Relaxed structures: amorphous SiO2/HfO2 with an oxide layer of 75% Gd and 25% Y

Each slab has the added oxide between SiO2 below and HfO2 above. Learned potentials melted, quenched and relaxed it. DFT then relaxed only its middle, for up to 12 steps.

A slab (Gd6Hf24O108Si24Y2), relaxed in r2SCAN:
164
Lattice="10.5 0 0 0 10.5 0 0 0 29" pbc="T T F"
O 0.8 4.905 5.221
O 2.121 7.28 5.205
O 3.674 9.359 5.511
O 4.831 1.484 5.615
O 0.813 2.128 5.567
O 10.127 7.461 5.576
O 3.021 3.514 5.682
Si 0.868 6.426 5.789
O 6.137 9.443 5.846
Si 1.425 3.586 5.97
O 0.05 10.174 5.979
Si 4.831 10.38 6.089
Si 3.241 7.932 6.177
Si 4.372 2.923 6.371
O 5.405 4.219 6.355
O 4.287 6.705 6.362
Si 9.913 8.779 6.53
O 6.742 6.724 6.598
Si 0.687 0.964 6.717
Si 6.857 8.357 6.842
O 8.355 8.876 6.76
Si 5.452 5.758 6.968
O 1.055 6.288 7.408
O 2.126 0.716 7.459
O 1.073 3.748 7.545
O 2.691 8.242 7.695
O 4.603 10.493 7.681
O 10.264 1.556 7.94
O 4.023 2.496 7.914
O 0.096 8.623 7.992
Si 3.498 0.993 8.312
Si 1.317 7.613 8.298
O 6.269 8.581 8.328
O 5.309 5.519 8.575
Si 0.381 2.865 8.7
Si 5.871 9.913 9.12
O 6.623 0.802 9.338
O 9.636 3.756 9.264
O 3.331 0.638 9.81
O 1.263 7.02 9.791
O 1.294 2.404 9.942
O 7.36 3.263 10.41
O 5.163 9.49 10.48
Si 6.424 1.937 10.616
O 4.977 2.563 10.632
Gd 5.103 4.76 10.598
O 2.724 8.806 10.61
Si 8.944 3.646 10.724
Si 3.674 10.027 10.9
Si 2.31 7.292 10.977
O 3.522 6.28 11.127
O 8.915 5.136 11.391
O 9.552 2.531 11.678
O 6.82 1.118 11.953
Y 0.885 1.585 12.005
O 3.463 0.261 12.284
O 6.035 5.871 12.311
O 9.754 7.484 12.294
O 1.716 7.393 12.485
O 0.457 9.925 12.475
Si 9.439 5.939 12.693
Si 0.446 8.397 12.966
O 4.076 4.243 13.143
O 0.135 5.123 13.427
Gd 3.97 6.543 13.446
Si 6.56 0.987 13.548
Si 6.719 5.982 13.766
O 8.298 6.06 13.838
Si 3.873 10.266 13.839
O 5.509 10.283 13.804
O 3.395 8.73 13.935
O 0.838 2.629 14.018
O 5.879 2.351 14.191
O 6.071 7.361 14.335
O 7.894 0.814 14.412
Si 4.905 3.673 14.39
Si 10.464 3.925 14.56
O 0.36 8.3 14.585
O 3.178 0.864 14.722
O 6.12 4.784 14.742
O 8.937 3.557 14.849
Gd 9.31 9.891 15.44
O 3.998 3.513 15.719
O 3.933 6.69 15.745
Gd 2.079 2.227 15.936
Gd 2.272 8.252 15.942
O 0.701 4.338 15.964
Y 7.612 2.526 16.057
Hf 5.712 8.047 16.216
O 0.784 0.001 16.254
O 7.401 9.129 16.282
O 4.234 9.381 16.376
O 8.754 0.987 17.104
Gd 4.053 5.122 17.433
O 6.137 6.453 17.549
O 2.003 6.429 17.593
O 6.275 3.689 17.706
O 5.866 0.96 17.814
O 9.163 3.714 17.848
O 2.533 1.058 17.919
O 2.258 3.709 17.881
O 9.324 6.267 17.858
O 9.508 9.131 17.947
Hf 0.551 5.03 18.018
O 2.33 9.01 18.07
O 5.83 8.941 18.192
Hf 7.543 10.2 18.168
Hf 0.725 10.281 18.223
Hf 7.658 5.152 18.298
Hf 4.167 10.274 18.29
O 4.082 6.516 19.335
O 0.462 1.363 19.373
Hf 5.877 2.442 19.366
Hf 2.501 2.493 19.441
Hf 9.404 7.678 19.436
O 7.687 1.312 19.543
Hf 9.311 2.508 19.463
Hf 2.305 7.528 19.463
Hf 5.796 7.526 19.551
O 4.206 1.271 19.715
O 0.584 6.477 19.655
O 7.586 6.524 19.749
O 0.553 3.848 19.821
O 4.183 3.752 19.783
O 7.604 3.862 19.926
O 0.622 9.013 19.933
O 4.086 9.015 19.945
O 7.716 9.052 19.889
O 2.374 2.65 21.534
O 9.373 2.646 21.538
O 5.871 2.652 21.536
O 9.372 7.895 21.549
O 2.373 7.898 21.55
O 5.871 7.899 21.55
O 2.373 5.176 21.735
O 5.878 5.176 21.74
O 9.375 5.174 21.736
O 2.373 10.424 21.738
O 5.876 10.424 21.74
O 9.374 10.419 21.742
Hf 0.624 4.061 22.02
Hf 4.124 4.064 22.02
Hf 7.626 4.062 22.023
Hf 0.625 9.31 22.034
Hf 4.124 9.311 22.034
Hf 7.622 9.309 22.035
Hf 2.375 1.4 23.119
Hf 5.874 1.4 23.121
Hf 9.375 1.395 23.122
Hf 2.374 6.643 23.129
Hf 5.876 6.645 23.131
Hf 9.375 6.642 23.129
O 0.627 2.69 23.491
O 4.12 2.692 23.491
O 7.62 2.689 23.493
O 4.124 5.497 23.549
O 0.624 7.937 23.505
O 4.123 7.937 23.505
O 7.619 7.936 23.507
O 0.625 0.252 23.552
O 4.124 0.253 23.55
O 7.624 0.25 23.555
O 0.623 5.496 23.551
O 7.629 5.496 23.554

A slab (Gd6Hf24O108Si24Y2), relaxed in r2SCAN:
164
Lattice="10.5 0 0 0 10.5 0 0 0 29" pbc="T T F"
O 8.537 1.519 5.151
O 7.627 9.33 5.187
O 7.318 6.586 5.253
O 8.149 4.062 5.426
O 9.685 7.836 5.383
O 0.241 3.421 5.494
O 1.026 5.926 5.657
Si 9.214 2.897 5.81
O 5.529 4.662 5.798
Si 8.112 7.9 5.817
Si 7.677 0.293 5.881
O 2.837 4.144 6.045
Si 7.079 5.138 5.987
Si 0.442 7.311 6.236
O 6.146 0.677 6.315
Si 1.261 4.443 6.295
O 1.574 8.473 6.502
Si 4.309 4.074 6.723
O 4.557 2.524 7.036
O 8.451 0.153 7.299
O 9.367 2.627 7.408
O 7.882 7.853 7.438
Si 5.653 1.527 7.634
O 7.405 5.312 7.579
O 10.353 6.924 7.686
O 3.285 7.091 7.799
O 0.984 4.418 7.914
Si 2.449 8.462 7.885
Si 8.473 1.536 8.168
O 7.002 2.208 8.238
O 4.376 4.827 8.158
O 3.362 9.729 8.233
Si 7.291 6.694 8.427
O 5.745 7.101 8.575
Si 4.351 6.326 8.734
O 5.297 0.593 8.909
O 1.415 8.483 9.124
Si 0.048 7.628 9.195
Si 0.437 4.697 9.433
O 9.046 0.99 9.583
O 9.392 4.233 9.649
Si 4.07 10.274 9.559
O 8.044 6.468 9.848
O 9.552 8.776 9.905
O 0.405 6.269 9.987
O 3.11 0.746 10.332
O 3.929 6.394 10.295
O 1.396 3.916 10.427
O 4.503 8.998 10.508
Si 9.166 10.222 10.57
Si 8.464 5.072 10.709
O 7.099 4.299 11.049
Gd 2.523 2.443 11.323
Si 3.995 7.673 11.282
O 7.771 10.149 11.446
O 10.321 0.258 11.617
O 2.469 7.879 11.859
O 9.327 5.291 12.089
O 4.23 3.213 12.454
O 4.934 7.308 12.541
Si 6.91 10.125 12.811
O 5.416 0.238 12.86
Si 0.563 0.287 13.029
O 2.04 0.925 13.002
Gd 6.486 3.997 13.022
Si 2.006 8.194 13.349
O 6.982 8.625 13.454
O 0.673 9.207 13.511
O 7.028 5.971 13.625
Si 6.103 7.246 13.676
O 1.899 3.927 13.79
Si 3.549 3.722 13.85
Gd 10.479 5.213 13.868
O 7.755 0.294 14.077
O 8.175 2.916 14.089
Hf 3.871 0.434 14.231
O 10.247 1.14 14.182
O 4.473 4.969 14.246
O 3.114 9.039 14.162
O 1.576 6.929 14.283
Si 8.683 1.523 14.643
O 3.687 2.412 14.828
O 5.557 7.551 15.194
O 5.191 0.192 15.647
Gd 3.661 6.389 15.77
O 2.316 0.573 15.937
O 10.219 4.307 15.928
Gd 1.109 9.139 15.93
Gd 6.892 9.273 15.905
Y 1.628 2.758 15.981
O 9.395 8.279 16.14
O 8.687 1.229 16.251
O 2.973 4.388 16.513
O 2.832 8.207 16.794
Y 4.118 0.796 17.528
O 8.122 6.148 17.659
Hf 9.474 4.623 17.772
O 5.265 6.111 17.841
O 10.342 2.611 17.948
O 5.231 2.742 17.933
O 5.447 9.325 17.87
O 8.038 9.624 17.944
O 0.166 9.732 17.931
O 0.168 6.242 17.969
Hf 9.306 0.794 18.104
Hf 9.224 7.828 18.061
O 2.564 2.406 18.179
Hf 3.822 4.264 18.323
O 2.947 6.173 18.31
Hf 3.849 8.028 18.55
O 2.982 9.976 18.827
O 7.735 4.098 18.961
Hf 6.666 5.993 19.212
O 7.843 1.144 19.371
Hf 6.431 2.618 19.512
Hf 1.141 2.768 19.545
O 7.686 7.763 19.515
Hf 6.611 9.575 19.485
Hf 1.407 6.135 19.576
Hf 1.277 9.524 19.63
O 2.444 4.321 19.831
O 10.428 4.429 19.848
O 5.334 0.826 19.93
O 0.207 0.885 19.941
O 10.429 7.925 19.927
O 5.293 4.404 19.97
O 2.423 7.866 19.988
O 5.261 7.934 20.027
O 1.168 2.633 21.638
O 6.416 2.638 21.618
O 1.167 6.138 21.641
O 6.414 6.142 21.62
O 1.168 9.64 21.64
O 6.413 9.649 21.616
O 3.886 2.64 21.822
O 9.141 2.635 21.826
O 3.884 6.142 21.818
O 9.141 6.139 21.828
O 3.884 9.641 21.82
O 9.14 9.638 21.824
Hf 5.003 0.891 22.101
Hf 10.258 0.887 22.12
Hf 5.002 4.391 22.101
Hf 10.256 4.387 22.123
Hf 5.001 7.893 22.099
Hf 10.257 7.889 22.123
Hf 2.423 2.638 23.22
Hf 7.664 2.636 23.207
Hf 2.423 6.139 23.221
Hf 7.664 6.14 23.207
Hf 2.423 9.639 23.221
Hf 7.664 9.64 23.205
O 1.127 0.891 23.598
O 3.572 0.888 23.638
O 6.371 0.896 23.577
O 8.813 0.886 23.639
O 1.126 4.388 23.597
O 3.57 4.391 23.636
O 6.37 4.393 23.574
O 8.81 4.386 23.638
O 1.127 7.89 23.598
O 3.571 7.889 23.637
O 6.371 7.898 23.57
O 8.811 7.89 23.64

A slab (Gd6Hf24O108Si24Y2), relaxed in r2SCAN:
164
Lattice="10.5 0 0 0 10.5 0 0 0 29" pbc="T T F"
O 0.289 7.352 5.094
O 8.168 8.371 5.092
O 5.524 9.154 5.224
O 7.539 0.433 5.252
O 8.546 5.795 5.301
O 2.95 8.216 5.299
O 7.878 3.098 5.628
Si 9.219 7.242 5.627
Si 7.068 9.426 5.694
O 3.415 0.221 5.954
O 9.895 1.526 6.021
O 10.325 4.081 5.999
Si 1.636 7.568 6.02
Si 4.06 9.236 5.953
Si 8.265 1.59 6.129
O 1.94 2.366 6.147
Si 8.732 4.411 6.12
Si 0.412 2.685 6.564
O 2.099 6.208 6.793
Si 2.875 1.327 6.998
O 9.375 7.399 7.244
O 1.203 8.597 7.21
O 7.112 9.356 7.326
O 4.313 8.902 7.504
O 4.19 2.051 7.644
O 7.849 1.303 7.708
O 8.316 4.594 7.664
Si 10.303 8.498 8.007
O 9.588 9.929 7.958
O 1.874 0.763 8.188
O 0.317 2.795 8.193
O 5.764 4.244 8.193
O 3.12 4.274 8.218
Si 2.657 5.803 8.268
Si 8.041 10.284 8.293
Si 4.426 3.384 8.546
O 3.954 6.67 8.723
Si 7.228 4.416 8.908
Si 4.099 8.246 8.953
Si 1.085 1.785 9.217
O 1.535 6.108 9.374
O 0.092 8.188 9.591
O 7.081 5.856 9.715
O 2.698 8.596 9.734
O 5.376 8.559 9.833
O 7.494 10.205 9.787
O 7.393 3.253 9.998
Si 1.491 7.561 10.126
O 0.134 0.938 10.24
O 4.524 3.103 10.162
O 2.043 2.613 10.251
Si 6.536 9.226 10.727
O 9.981 3.257 11.095
Si 3.226 3.203 11.197
Si 7.54 6.397 11.16
O 7.5 8.015 11.214
O 9.078 5.846 11.326
Gd 6.345 1.833 11.389
Si 10.015 1.682 11.545
O 2.95 4.744 11.715
O 1.676 7.189 11.693
O 5.905 10.237 11.761
O 8.517 1.265 11.98
Si 9.634 4.517 12.011
O 3.706 2.227 12.366
Si 1.998 5.824 12.523
O 6.792 5.875 12.512
O 0.579 4.976 12.631
O 0.315 1.54 12.99
O 8.794 4.034 13.355
O 6.503 1.897 13.623
Gd 2.44 1.419 14.014
Y 8.668 1.81 14.112
O 2.25 6.17 14.071
Hf 7.253 5.486 14.379
O 5.946 4.073 14.876
Gd 0.407 4.613 14.87
Si 5.94 2.464 15.036
O 2.062 3.167 15.081
O 9.039 6.155 15.158
O 6.38 6.914 15.368
O 4.545 1.88 15.616
O 2.329 10.406 15.605
O 9.701 2.954 15.725
O 7.224 2.045 16.01
O 0.368 8.421 15.998
Gd 2.382 7.336 16.154
Hf 9.158 7.697 16.506
O 4.43 8.374 16.467
O 7.815 9.206 16.479
O 4.222 5.81 16.576
Si 5.318 7.01 16.578
O 1.414 5.265 16.66
Gd 3.303 3.754 16.817
Y 4.034 0.005 17.047
Hf 8.457 3.167 17.215
O 7.323 4.737 17.203
Gd 0.781 10.432 17.246
O 2.609 1.641 17.829
O 9.098 1.249 18.025
O 6.11 6.962 18.027
O 9.637 6.555 18.107
O 5.996 0.5 18.243
O 9.652 9.104 18.231
O 2.385 9.509 18.23
Hf 7.858 10.101 18.224
O 2.136 6.903 18.42
O 9.985 3.668 18.622
Hf 0.817 5.317 18.592
O 5.052 3.382 18.743
Hf 6.366 4.989 18.976
O 2.272 4.003 19.052
O 7.536 3.257 19.397
Hf 5.932 1.859 19.707
Hf 2.476 2.181 19.711
O 7.62 8.723 19.699
Hf 9.525 7.73 19.827
Hf 2.36 8.244 19.814
Hf 9.353 2.197 19.862
Hf 5.816 7.738 19.936
O 4.273 8.855 20.014
O 0.688 1.349 20.133
O 4.788 5.995 20.12
O 7.565 6.096 20.246
O 7.772 0.894 20.27
O 4.137 1.18 20.3
O 0.579 8.849 20.334
O 0.466 6.163 20.354
O 2.448 2.141 21.919
O 5.944 2.138 21.918
O 9.447 2.135 21.918
O 2.44 7.389 21.914
O 5.947 7.386 21.916
O 9.45 7.386 21.916
O 2.446 4.862 22.109
O 5.947 4.861 22.109
O 9.447 4.858 22.105
O 2.447 10.114 22.11
O 5.947 10.111 22.108
O 9.447 10.11 22.107
Hf 0.698 0.731 22.401
Hf 4.198 0.731 22.402
Hf 7.697 0.728 22.4
Hf 0.696 5.98 22.398
Hf 4.197 5.978 22.397
Hf 7.699 5.978 22.398
Hf 2.446 3.395 23.502
Hf 5.947 3.393 23.501
Hf 9.447 3.394 23.5
Hf 2.445 8.643 23.498
Hf 5.946 8.643 23.497
Hf 9.447 8.643 23.498
O 0.697 2.103 23.873
O 4.197 2.104 23.874
O 7.696 2.102 23.869
O 0.695 4.545 23.927
O 4.196 4.545 23.927
O 7.698 4.544 23.928
O 0.696 7.352 23.871
O 4.193 7.353 23.865
O 7.699 7.352 23.868
O 0.696 9.794 23.927
O 4.197 9.793 23.927
O 7.696 9.793 23.927

A slab (Gd6Hf24O108Si24Y2), relaxed in r2SCAN:
164
Lattice="10.5 0 0 0 10.5 0 0 0 29" pbc="T T F"
O 8.62 4.161 5.04
O 5.714 4.137 5.233
O 0.747 5.16 5.198
O 2.702 7.331 5.326
O 5.277 7.773 5.512
O 7.341 6.293 5.649
O 3.892 2.138 5.66
Si 7.195 4.681 5.711
O 3.81 9.864 5.837
Si 10.064 4.243 5.86
O 3.202 4.806 5.949
Si 2.022 5.938 5.915
Si 4.367 3.67 6.083
Si 3.845 8.242 6.08
O 0.061 2.708 6.209
O 7.486 8.92 6.298
Si 6.628 7.547 6.366
O 9.301 0.423 6.479
Si 3.911 0.792 6.618
Si 8.727 9.537 7.13
O 7.202 4.192 7.248
O 9.757 8.275 7.212
Si 9.943 1.676 7.333
O 9.688 4.899 7.311
O 1.394 6.51 7.298
O 2.667 0.768 7.629
O 5.21 1.019 7.614
O 4.679 3.568 7.672
O 3.847 7.892 7.684
O 6.277 7.185 7.933
Si 0.535 7.675 8.018
Si 8.517 4.153 8.168
O 8.979 2.593 8.285
O 1.433 8.998 8.262
O 0.371 0.977 8.465
Si 5.148 2.332 8.601
O 8.257 10.079 8.58
Si 1.675 0.043 8.666
Si 4.896 7.31 8.791
O 6.535 2.605 9.398
O 10.47 7.085 9.414
O 8.315 4.997 9.483
O 4.26 5.962 9.477
O 4.03 2.251 9.768
O 5.027 8.382 10.003
O 2.325 0.047 10.119
Si 8.37 9.941 10.233
O 1.809 5.716 10.682
Si 0.429 6.54 10.843
O 7.782 8.555 10.84
O 9.912 9.911 10.792
O 7.649 0.762 10.874
Si 7.029 2.247 10.923
Si 3.423 5.708 10.872
Si 8.333 4.964 11.082
Si 4.159 2.681 11.323
O 8.035 3.413 11.474
O 3.833 4.265 11.512
O 9.86 5.463 11.516
O 7.276 6.055 11.593
Si 4.65 8.304 11.59
Si 2.705 0.192 11.664
O 5.668 2.334 11.828
O 3.706 7.001 11.801
O 0.517 7.77 11.912
O 3.961 9.715 12.028
O 3.123 1.7 12.087
Si 7.416 7.606 12.162
Si 0.046 9.349 12.196
O 5.918 8.114 12.54
O 1.409 10.23 12.486
O 8.432 7.612 13.364
O 9.829 9.688 13.574
Gd 0.238 5.831 13.996
O 2.309 5.746 14.425
O 0.48 1.919 14.544
O 6.86 10.027 14.716
Gd 4.7 0.004 14.861
Hf 0.803 0.099 14.901
O 2.608 9.521 14.901
Hf 8.328 8.898 15.145
O 3.728 1.983 15.166
Y 3.92 4.296 15.169
O 5.833 4.994 15.228
O 0.167 7.525 15.319
O 10.099 4.672 15.618
O 7.243 7.44 15.863
Gd 2.339 7.527 16.068
O 9.625 10.317 16.075
Gd 10.227 2.713 16.512
O 3.839 5.897 16.687
O 1.258 0.774 16.832
Hf 6.153 6.116 16.81
O 4.344 0.028 16.955
Hf 3.11 1.591 17.107
Gd 9.758 6.403 17.085
O 4.204 3.274 17.503
O 7.836 5.335 17.477
O 8.962 8.382 17.629
O 1.62 3.287 17.81
O 1.462 6.193 17.81
O 1.363 8.731 17.918
O 5.214 7.762 18.071
Hf 10.296 10.001 18.051
O 8.645 2.71 18.173
Hf 3.015 4.977 18.31
O 5.122 5.066 18.874
O 8.412 10.285 19.016
O 3.31 1.364 19.137
Gd 4.811 9.957 19.068
O 0.074 1.111 19.247
O 6.132 1.314 19.211
O 9.885 6.569 19.382
Hf 4.994 2.966 19.466
Y 8.471 4.793 19.478
Hf 8.108 1.6 19.638
Hf 1.444 7.57 19.584
Hf 8.39 8.173 19.61
Hf 1.373 2.461 19.722
O 3.088 6.342 19.784
O 7.144 6.513 19.815
Hf 5.168 6.894 19.828
O 3.131 3.707 20.112
O 10.322 8.938 20.113
O 6.826 3.512 20.212
O 10.356 3.697 20.19
O 3.174 8.865 20.154
O 6.516 8.909 20.207
O 1.463 2.396 21.774
O 4.961 2.401 21.771
O 8.47 2.396 21.774
O 1.466 7.645 21.782
O 4.965 7.649 21.779
O 8.474 7.644 21.782
O 1.464 4.923 21.975
O 4.966 4.927 21.967
O 8.466 4.924 21.971
O 1.462 10.173 21.977
O 4.963 10.175 21.971
O 8.466 10.171 21.976
Hf 3.215 3.813 22.255
Hf 6.715 3.814 22.255
Hf 10.215 3.811 22.259
Hf 3.212 9.061 22.264
Hf 6.713 9.062 22.263
Hf 10.215 9.059 22.268
Hf 8.464 1.148 23.36
Hf 1.462 1.15 23.362
Hf 4.962 1.151 23.356
Hf 1.466 6.396 23.366
Hf 4.967 6.397 23.361
Hf 8.468 6.395 23.365
O 3.212 2.446 23.73
O 6.712 2.444 23.726
O 10.213 2.444 23.735
O 3.214 7.693 23.738
O 6.717 7.693 23.735
O 10.218 7.691 23.744
O 3.213 0.005 23.786
O 6.711 0.004 23.784
O 10.212 0.003 23.79
O 10.214 5.249 23.787
O 3.219 5.25 23.783
O 6.715 5.251 23.782

A slab (Gd6Hf24O108Si24Y2), relaxed in r2SCAN:
164
Lattice="10.5 0 0 0 10.5 0 0 0 29" pbc="T T F"
O 6.755 5.609 5.168
O 3.919 6.022 5.159
O 9.316 6.219 5.176
O 10.026 8.776 5.175
O 8.464 3.611 5.343
O 1.366 6.71 5.341
O 8.96 0.891 5.557
Si 8.218 5.173 5.742
Si 10.4 7.28 5.743
Si 5.292 5.45 5.842
O 2.693 2.35 5.855
O 5.055 3.831 5.909
O 0.951 0.298 6.023
Si 9.948 10.167 6.025
Si 2.692 6.386 6.193
Si 8.991 2.382 6.262
O 4.995 1.237 6.55
Si 4.161 2.634 6.527
O 0.071 2.704 6.534
Si 1.38 1.749 6.621
O 3.12 7.67 7.087
O 5.401 6.365 7.209
O 5.299 9.043 7.161
O 2.547 5.173 7.286
O 8.339 5.241 7.361
O 10.437 7.407 7.373
O 9.418 9.768 7.523
O 8.08 2.36 7.616
Si 5.199 0.071 7.676
Si 4.609 7.704 7.744
O 3.86 3.095 8.049
O 1.715 1.569 8.184
O 6.625 0.3 8.383
Si 9.597 8.398 8.373
Si 3.162 4.442 8.614
O 8.208 7.57 8.642
O 3.906 0.121 8.654
Si 8.342 5.941 8.802
Si 7.285 1.775 8.903
Si 2.809 1.115 9.229
O 6.141 2.873 9.309
O 4.588 7.769 9.331
O 4.457 4.997 9.412
O 2.004 4.089 9.626
O 7.081 5.338 9.66
O 9.665 5.708 9.653
O 10.463 8.254 9.765
O 8.364 1.769 10.125
Si 5.802 4.307 10.055
O 2.486 1.228 10.72
Si 10.298 6.857 10.695
Si 4.952 8.253 10.842
O 5.93 9.572 10.766
O 10.483 3.318 10.884
Si 1.281 4.345 11.074
O 1.089 5.972 11.167
Si 9.079 2.626 11.343
O 3.554 8.862 11.483
O 5.742 4.284 11.642
O 5.692 7.159 11.733
O 9.275 7.116 11.867
Y 7.462 5.933 12.002
O 8.199 3.672 12.144
O 5.929 1.355 12.184
Si 6.245 10.306 12.187
O 2.043 3.709 12.328
O 9.667 1.412 12.353
Gd 1.52 1.665 12.635
O 7.801 9.965 12.574
Si 3.625 9.29 13.063
O 5.273 9.544 13.318
Si 8.75 0.456 13.436
O 2.858 0.163 13.495
Y 6.246 2.976 13.534
O 3.224 8.023 13.932
O 7.443 6.198 14.087
O 7.835 1.48 14.274
O 9.856 10.313 14.38
O 4.523 2.847 14.989
Gd 5.688 7.644 14.966
O 7.731 3.836 15.24
Si 7.756 5.426 15.518
Gd 9.665 8.298 15.52
O 3.796 6.058 15.662
O 0.954 6.721 15.691
Gd 3.379 0.805 15.828
O 7.417 8.723 15.848
Hf 2.643 7.778 15.894
O 1.98 2.623 15.998
O 4.295 9.217 16.023
Gd 8.946 2.14 16.137
O 1.342 9.347 16.1
Hf 3.491 4.183 16.191
O 9.099 6.017 16.183
O 6.439 5.964 16.281
Hf 0.343 5.842 17.406
O 7.546 1.216 17.466
O 1.933 4.624 17.548
Gd 6.209 9.687 17.523
O 4.844 1.079 17.59
O 9.962 3.872 17.562
O 4.833 4.076 17.634
O 10.22 0.927 17.728
O 10.084 8.002 17.718
O 2.25 0.714 17.76
O 5.232 7.66 17.839
O 2.309 7.654 17.975
Hf 1.222 2.602 18.064
O 7.331 4.218 18.091
Hf 1.143 9.527 18.167
Hf 6.156 2.562 18.291
Hf 5.971 5.808 18.264
O 7.869 9.521 19.058
O 7.626 6.412 19.245
Hf 8.912 0.795 19.316
Hf 3.624 0.89 19.388
Hf 8.891 4.152 19.376
Hf 8.934 7.86 19.399
Hf 3.882 7.964 19.364
O 2.486 2.501 19.485
O 10.208 5.947 19.459
O 2.535 9.575 19.608
O 7.768 2.419 19.679
O 5.053 9.607 19.697
O 10.285 2.593 19.757
O 4.818 6.178 19.843
O 10.305 9.608 19.793
O 5.134 2.272 19.875
O 9.122 0.813 21.449
O 3.872 0.808 21.451
O 3.876 4.309 21.452
O 9.125 4.314 21.45
O 3.878 7.814 21.454
O 9.129 7.807 21.452
O 1.147 0.808 21.645
O 6.396 0.809 21.648
O 1.151 4.309 21.647
O 6.4 4.31 21.646
O 1.155 7.808 21.645
O 6.403 7.807 21.647
Hf 0.033 2.559 21.932
Hf 5.282 2.56 21.935
Hf 0.035 6.06 21.936
Hf 5.286 6.058 21.936
Hf 0.035 9.557 21.932
Hf 5.284 9.557 21.936
Hf 2.618 0.807 23.034
Hf 7.867 0.809 23.033
Hf 2.618 4.306 23.035
Hf 7.87 4.309 23.035
Hf 2.621 7.808 23.037
Hf 7.872 7.808 23.036
O 3.909 2.558 23.404
O 9.16 2.561 23.401
O 3.913 6.056 23.405
O 9.164 6.059 23.407
O 3.913 9.56 23.409
O 9.162 9.561 23.4
O 1.469 2.556 23.461
O 6.719 2.561 23.462
O 1.472 6.059 23.465
O 6.723 6.058 23.464
O 1.471 9.557 23.461
O 6.721 9.557 23.462

A slab (Gd6Hf24O108Si24Y2), relaxed in r2SCAN:
164
Lattice="10.5 0 0 0 10.5 0 0 0 29" pbc="T T F"
O 9.346 1.275 5.136
O 10.116 6.56 5.122
O 10.09 9.16 5.052
O 9.196 4.045 5.268
O 2.081 8.043 5.362
Si 0.441 7.893 5.633
O 7.469 5.895 5.802
Si 9.2 10.285 5.828
Si 9.087 5.543 5.913
O 7.614 9.796 5.924
O 4.703 9.292 5.952
O 5.853 1.203 6.118
Si 9.341 2.633 6.057
O 4.55 5.86 6.109
Si 3.198 8.731 6.434
Si 6.062 10.117 6.463
O 5.995 3.833 6.579
Si 6.083 5.442 6.575
O 8.076 2.392 7.037
O 0.166 2.857 6.959
O 2.293 9.936 7.028
Si 6.465 2.39 7.061
O 10.027 10.475 7.233
Si 3.392 6.002 7.31
O 0.282 7.858 7.275
O 1.754 5.787 7.376
O 9.614 5.577 7.49
O 3.493 7.612 7.587
Si 1.002 10.329 7.928
O 6.267 6.156 8.018
Si 0.398 6.431 8.085
O 6.15 9.936 8.08
O 3.85 4.76 8.28
O 1.461 1.271 8.509
Si 0.568 2.601 8.501
O 6.029 2.026 8.579
O 1.504 3.75 9.079
Si 6.252 0.565 9.289
O 0.958 9.474 9.303
O 9.677 2.497 9.371
Si 3.062 4.042 9.518
Si 6.598 6.376 9.62
O 0.607 6.475 9.666
O 8.179 6.498 9.731
O 7.798 0.503 9.828
O 3.77 2.75 10.096
O 5.112 0.504 10.432
Gd 8.751 4.506 10.424
O 5.667 7.494 10.369
Si 8.983 1.406 10.485
O 6.341 4.955 10.556
O 2.789 5.183 10.658
Si 1.127 10.224 10.748
O 2.474 0.59 10.825
O 10.241 0.55 10.991
Si 1.29 5.721 10.961
Si 3.858 1.404 11.068
O 0.182 4.664 11.431
O 8.353 2.427 11.537
O 1.214 9.108 11.872
Si 5.253 7.699 11.957
O 3.676 8.083 12.083
Si 6.446 4.998 12.268
O 1.434 6.638 12.292
O 8.056 5.218 12.467
O 3.997 1.795 12.591
O 5.468 6.234 12.674
Si 2.158 8.09 12.668
O 6.228 8.774 12.671
O 5.983 3.66 13.007
Gd 10.111 5.329 13.588
Gd 7.515 2.168 13.79
Gd 3.729 3.462 14.075
O 1.371 3.946 14.198
O 1.94 8.3 14.207
Si 6.58 8.958 14.294
O 9.367 3.412 14.36
O 6.725 0.064 14.649
O 0.524 1.352 14.585
O 7.993 8.274 14.723
Si 0.325 2.895 14.952
O 5.38 8.201 15.074
O 10.345 6.427 15.446
O 4.859 4.607 15.587
O 3.241 2.293 15.82
O 7.155 2.494 15.838
Gd 2.005 0.526 15.909
Hf 1.559 7.588 16.059
O 2.968 6.224 16.194
O 7.008 6.196 16.211
Hf 5 6.602 16.237
Hf 8.713 7.296 16.309
O 2.936 9.107 16.414
O 10.311 8.79 16.475
O 0.4 3.128 16.586
Y 6.714 0.71 16.903
Y 6.871 4.154 17.233
Gd 3.302 3.999 17.381
O 8.966 5.612 17.81
O 4.87 0.015 18.044
O 8.724 0.319 17.997
O 5.028 5.249 18.029
O 4.913 7.765 17.993
O 1.457 0.13 18.081
O 5.728 2.468 18.139
O 1.55 7.938 18.13
O 1.476 5.134 18.227
O 8.4 8.108 18.189
Hf 10.253 4.085 18.261
Hf 3.404 9.128 18.385
Hf 10.181 9.303 18.419
O 8.368 3.147 18.596
O 3.148 2.465 19.113
Hf 4.935 1.358 19.528
O 0.114 2.591 19.546
Hf 8.689 1.478 19.618
Hf 4.873 6.468 19.614
Hf 8.686 6.629 19.601
Hf 1.634 1.335 19.685
Hf 1.579 6.587 19.66
O 3.285 7.81 19.922
O 10.309 7.859 19.869
O 6.831 5.851 20.039
O 3.292 0.052 20.117
O 10.282 0.122 20.125
O 6.834 0.647 20.067
O 10.225 5.32 20.108
O 3.295 5.33 20.153
O 1.553 1.361 21.762
O 5.064 1.356 21.767
O 8.564 1.36 21.764
O 1.548 6.609 21.759
O 5.064 6.605 21.761
O 8.552 6.611 21.762
O 1.559 9.335 21.949
O 1.553 4.085 21.953
O 5.056 4.08 21.951
O 8.554 4.084 21.955
O 5.061 9.332 21.954
O 8.56 9.334 21.959
Hf 3.305 5.199 22.241
Hf 6.805 5.202 22.245
Hf 10.303 5.203 22.243
Hf 3.31 10.451 22.246
Hf 6.812 10.451 22.248
Hf 10.309 10.455 22.246
Hf 1.554 2.618 23.345
Hf 5.057 2.618 23.346
Hf 8.556 2.618 23.346
Hf 1.556 7.869 23.339
Hf 5.058 7.865 23.343
Hf 8.558 7.865 23.347
O 3.307 1.326 23.713
O 6.813 1.327 23.717
O 10.309 1.327 23.72
O 3.306 6.576 23.705
O 6.807 6.576 23.719
O 10.303 6.577 23.715
O 3.305 3.767 23.771
O 6.802 3.769 23.775
O 10.304 3.769 23.773
O 3.307 9.016 23.771
O 6.806 9.017 23.776
O 10.312 9.018 23.773
